Relaxed structures: I-43m Li3NbO4(100) on R-3m KErS2(10-14)

1 cell of Li3NbO4(100) on 2 of KErS2(10-14), with [001] along [1-210]; the film is strained by +2.8% and −4.8% in the plane and +1.5% along its normal. The learned potential PET-MAD placed the film on the substrate, for up to three pairs of terminations. DFT then relaxed up to 6 Å on each side of the interface, with the rest of the substrate held and the rest of the film rigid, and the same atoms of each slab alone.

The interface (14 Er, 14 K, 60 Li, 20 Nb, 80 O and 28 S atoms), relaxed in r2SCAN+rVV10:
216
Lattice="7.9591 0 0 0 8.597 0 0 0 53.76" pbc="T T F"
K 0.006 6.032 6.878
K 3.986 6.032 6.878
S 1.993 8.497 6.874
S 5.972 8.497 6.874
S 1.992 3.563 7.232
S 5.971 3.563 7.232
Er 0 1.643 7.266
Er 3.98 1.643 7.266
S 0.001 1.759 9.916
S 3.98 1.759 9.916
Er 1.989 3.681 9.984
Er 5.969 3.681 9.984
K 1.992 7.913 9.985
K 5.971 7.913 9.985
S 0 5.531 10.161
S 3.979 5.531 10.161
S 1.99 3.672 12.766
S 5.969 3.672 12.766
K 0 1.228 12.952
K 3.979 1.228 12.952
Er 0 5.527 12.952
Er 3.979 5.527 12.952
S 1.99 7.382 13.138
S 5.969 7.382 13.138
S 0 5.514 15.679
S 3.979 5.514 15.679
K 1.99 3.071 15.865
K 5.969 3.071 15.865
Er 1.99 7.369 15.865
Er 5.969 7.369 15.865
S 0 0.627 16.051
S 3.979 0.627 16.051
S 1.99 7.356 18.592
S 5.969 7.356 18.592
Er 0 0.614 18.778
Er 3.979 0.614 18.778
K 0 4.913 18.778
K 3.979 4.913 18.778
S 1.99 2.469 18.964
S 5.969 2.469 18.964
S 0.001 0.627 21.525
S 3.98 0.627 21.53
Er 1.991 2.478 21.704
Er 5.97 2.48 21.709
K 1.994 6.789 21.685
K 5.968 6.787 21.677
S 0.002 4.336 21.825
S 3.98 4.335 21.845
S 1.985 2.549 24.473
S 5.977 2.548 24.463
Er 3.973 4.445 24.545
Er 0.013 4.453 24.513
K 0.006 0.113 24.652
K 3.98 0.134 24.663
S 5.979 6.189 24.735
S 1.996 6.212 24.755
O 7.783 4.553 26.886
O 4.143 4.738 26.924
Li 2.048 5.059 27.12
O 7.94 0.828 27.49
Nb 5.913 5.065 27.494
Li 1.984 0.662 27.644
Li 5.951 0.783 27.638
Li 3.896 2.828 27.565
Li 3.989 7.283 27.6
O 1.903 2.936 27.71
O 6.022 2.901 27.728
O 5.975 6.935 27.678
Li 7.872 7.473 27.708
O 3.959 0.671 27.765
Nb 0.05 2.688 27.818
O 1.983 7.163 27.806
O 5.916 4.96 29.416
Nb 4.076 0.85 29.644
Nb 1.869 6.93 29.64
O 7.958 2.876 29.674
Li 1.994 3.087 29.727
Li 6.002 7.043 29.683
O 5.915 0.664 29.771
O 3.949 2.715 29.813
Li 5.957 2.955 29.76
O 1.993 5.075 29.822
O 0.011 7.114 29.781
O 2.008 0.548 29.878
Li 7.839 0.596 29.875
Li 3.99 4.753 29.891
O 3.924 7.237 29.869
Li 7.861 4.954 30.04
Li 7.91 2.859 31.685
O 3.929 0.55 31.779
Li 6.038 0.621 31.83
Li 5.952 4.918 31.79
Li 7.844 7.188 31.84
O 2.018 7.254 31.792
O 0.019 0.663 31.882
O 1.981 2.702 31.882
Li 3.949 3.013 31.853
Li 2 4.744 31.853
O 3.971 5.095 31.864
O 5.913 7.127 31.882
Nb 1.866 0.838 32.035
O 5.955 2.873 31.998
O 7.92 4.945 31.994
Nb 4.072 6.974 32.038
O 1.976 0.645 33.902
Nb 5.851 2.669 33.859
Nb 0.09 5.129 33.861
O 3.965 7.157 33.905
Li 7.926 0.48 34.048
O 5.964 0.799 34.033
O 4.006 2.837 34.019
O 1.935 4.961 34.016
O 7.936 7 34.034
Li 5.974 7.323 34.047
Li 2.066 2.888 34.053
O 7.907 2.961 34.116
O 5.991 4.84 34.119
Li 3.876 4.91 34.053
Li 3.942 0.632 34.194
Li 1.999 7.165 34.193
Li 1.993 0.626 35.939
Li 3.946 7.179 35.94
O 6.005 2.943 36.02
O 7.894 4.855 36.019
Li 5.982 0.483 36.091
O 7.943 0.801 36.106
O 1.936 2.847 36.116
Li 3.877 2.869 36.084
Li 2.067 4.923 36.084
O 4.004 4.949 36.117
O 5.958 7.001 36.106
Li 7.919 7.316 36.088
O 3.958 0.653 36.234
O 1.983 7.148 36.233
Nb 0.093 2.672 36.28
Nb 5.846 5.13 36.276
Nb 4.069 0.83 38.101
O 7.944 2.859 38.145
O 5.955 4.943 38.142
Nb 1.871 6.967 38.099
Li 7.855 0.612 38.293
O 5.915 0.662 38.256
O 3.957 2.702 38.274
Li 1.994 3.025 38.287
Li 3.946 4.779 38.288
O 1.985 5.097 38.273
O 0.026 7.135 38.259
Li 6.046 7.186 38.293
O 2.012 0.542 38.359
Li 5.979 2.867 38.434
Li 7.921 4.931 38.435
O 3.927 7.259 38.357
Li 7.926 2.881 40.18
Li 5.973 4.925 40.179
O 3.915 0.557 40.259
Li 6.047 0.624 40.325
O 1.979 2.702 40.346
Li 3.939 3.018 40.328
Li 2.002 4.782 40.331
O 3.964 5.1 40.347
O 2.025 7.242 40.261
Li 7.856 7.168 40.325
O 0.024 0.651 40.357
O 5.916 7.146 40.356
Nb 1.866 0.832 40.516
O 5.963 2.849 40.473
O 7.937 4.952 40.474
Nb 4.072 6.97 40.52
Nb 5.851 2.669 42.339
Nb 0.09 5.129 42.342
O 1.976 0.645 42.382
O 3.965 7.157 42.385
Li 7.919 0.47 42.526
O 5.961 0.797 42.507
O 4.003 2.838 42.487
Li 2.057 2.892 42.53
Li 3.884 4.903 42.53
O 1.938 4.96 42.487
O 7.938 7.001 42.51
Li 5.981 7.327 42.527
Li 3.948 0.638 42.643
O 7.902 2.959 42.588
O 5.998 4.842 42.589
Li 1.991 7.157 42.641
Li 1.984 0.631 44.375
Li 3.957 7.164 44.369
Li 3.874 2.88 44.541
O 5.997 2.946 44.502
Li 2.07 4.912 44.543
O 7.904 4.852 44.501
Li 5.987 0.469 44.565
O 7.943 0.785 44.582
O 1.945 2.843 44.585
O 3.998 4.953 44.587
O 5.957 7.012 44.586
Li 7.915 7.324 44.566
O 3.968 0.679 44.671
O 1.977 7.116 44.671
Nb 0.1 2.66 44.757
Nb 5.842 5.136 44.759
Nb 4.005 0.778 46.525
Nb 1.94 7.015 46.525
O 7.956 2.858 46.601
O 5.945 4.936 46.603
Li 7.908 0.583 46.791
O 5.863 0.654 46.805
O 3.911 2.649 46.832
Li 5.949 2.818 46.779
Li 2 3.065 46.766
Li 3.945 4.727 46.771
Li 7.955 4.97 46.782
O 2.033 5.144 46.828
O 0.084 7.142 46.808
Li 6.002 7.216 46.797
O 2.038 0.472 46.872
O 3.901 7.328 46.889

The strained slab of I-43m Li3NbO4(100) alone (60 Li, 20 Nb and 80 O atoms), relaxed in r2SCAN+rVV10:
160
Lattice="7.9591 0 0 0 8.597 0 0 0 33.6" pbc="T T F"
O 6.025 3.054 7.083
O 7.878 4.783 7.076
Li 5.977 0.442 7.202
Li 1.969 0.707 7.185
O 7.886 0.868 7.156
O 1.88 2.866 7.179
Li 3.927 2.938 7.182
Li 2.019 4.902 7.18
O 4.067 4.975 7.178
O 6.019 6.972 7.156
Li 3.977 7.135 7.185
Li 7.928 7.402 7.201
O 3.979 0.656 7.376
O 1.967 7.183 7.376
Nb 0.02 2.738 7.458
Nb 5.926 5.102 7.457
Nb 4.077 0.858 9.218
Nb 1.868 6.982 9.218
O 7.941 2.844 9.31
O 5.965 4.998 9.309
Li 7.857 0.64 9.437
O 5.922 0.677 9.396
O 3.968 2.734 9.395
Li 2.007 3.044 9.403
Li 3.939 4.798 9.403
O 1.977 5.106 9.396
O 0.024 7.163 9.396
Li 6.048 7.199 9.438
O 2.018 0.578 9.478
O 3.928 7.262 9.479
Li 5.964 2.885 9.611
Li 7.941 4.956 9.615
Li 7.936 2.879 11.348
Li 5.967 4.964 11.347
O 3.927 0.567 11.392
O 2.018 7.275 11.393
Li 6.041 0.629 11.456
O 0.03 0.683 11.496
O 1.989 2.722 11.476
Li 3.944 3.054 11.456
Li 2.001 4.788 11.459
O 3.956 5.12 11.477
O 5.914 7.159 11.498
Li 7.863 7.211 11.458
Nb 1.879 0.85 11.647
O 5.96 2.881 11.607
O 7.942 4.961 11.608
Nb 4.066 6.992 11.649
O 1.978 0.666 13.512
Nb 5.853 2.69 13.47
Nb 0.092 5.15 13.472
O 3.967 7.179 13.516
O 5.966 0.82 13.644
O 4.008 2.858 13.63
O 1.937 4.982 13.627
O 7.938 7.021 13.645
Li 7.928 0.501 13.658
Li 2.068 2.909 13.664
O 7.909 2.982 13.727
Li 3.877 4.932 13.663
O 5.993 4.862 13.73
Li 5.976 7.345 13.658
Li 3.943 0.653 13.805
Li 2.001 7.186 13.804
Li 1.995 0.648 15.55
O 6.007 2.965 15.631
O 7.896 4.877 15.629
Li 3.948 7.201 15.551
Li 5.983 0.505 15.702
O 7.945 0.823 15.717
O 1.938 2.869 15.726
Li 3.878 2.891 15.695
Li 2.069 4.944 15.695
O 4.005 4.971 15.727
O 5.96 7.022 15.717
Li 7.921 7.337 15.699
O 3.959 0.674 15.844
O 1.985 7.169 15.844
Nb 0.095 2.693 15.89
Nb 5.848 5.152 15.887
Nb 4.071 0.852 17.712
Nb 1.873 6.989 17.71
O 7.946 2.88 17.756
O 5.957 4.965 17.753
Li 7.857 0.633 17.904
O 5.917 0.684 17.867
O 3.958 2.723 17.885
Li 1.996 3.046 17.898
Li 3.948 4.8 17.899
O 1.986 5.119 17.884
O 0.028 7.157 17.87
Li 6.047 7.208 17.904
O 2.014 0.563 17.97
Li 5.981 2.888 18.044
Li 7.923 4.952 18.045
O 3.929 7.281 17.967
Li 7.927 2.902 19.791
Li 5.974 4.946 19.79
O 3.917 0.578 19.87
Li 6.048 0.646 19.935
Li 3.941 3.039 19.939
Li 2.004 4.803 19.942
Li 7.858 7.189 19.935
O 2.027 7.263 19.871
O 0.026 0.672 19.967
O 1.98 2.724 19.957
O 3.965 5.121 19.957
O 5.918 7.167 19.967
Nb 1.868 0.853 20.127
O 5.965 2.871 20.084
O 7.939 4.973 20.084
Nb 4.074 6.992 20.131
O 1.978 0.666 21.993
Nb 5.853 2.69 21.95
Nb 0.092 5.15 21.952
O 3.967 7.179 21.996
Li 7.92 0.491 22.137
O 5.963 0.818 22.118
Li 2.058 2.913 22.141
O 4.005 2.86 22.098
Li 3.886 4.925 22.14
O 1.94 4.981 22.098
O 7.94 7.023 22.12
Li 5.983 7.349 22.138
O 7.904 2.981 22.199
O 6 4.863 22.2
Li 3.95 0.66 22.253
Li 1.993 7.179 22.252
Li 1.986 0.652 23.986
Li 3.959 7.185 23.98
O 5.999 2.967 24.112
O 7.905 4.873 24.112
Li 5.989 0.49 24.176
O 7.945 0.806 24.193
O 1.946 2.864 24.196
Li 3.876 2.901 24.151
Li 2.072 4.934 24.153
O 4 4.975 24.198
O 5.958 7.034 24.197
Li 7.916 7.345 24.177
O 3.97 0.7 24.281
O 1.979 7.138 24.282
Nb 0.102 2.681 24.368
Nb 5.844 5.158 24.37
Nb 4.007 0.8 26.136
Nb 1.942 7.036 26.136
O 7.958 2.879 26.212
O 5.947 4.958 26.214
Li 7.91 0.604 26.402
O 5.865 0.676 26.416
O 3.913 2.671 26.443
Li 5.951 2.839 26.39
Li 2.002 3.087 26.377
Li 3.947 4.748 26.382
Li 7.957 4.992 26.393
O 2.035 5.165 26.439
O 0.085 7.163 26.419
Li 6.003 7.237 26.408
O 2.04 0.493 26.483
O 3.903 7.349 26.5
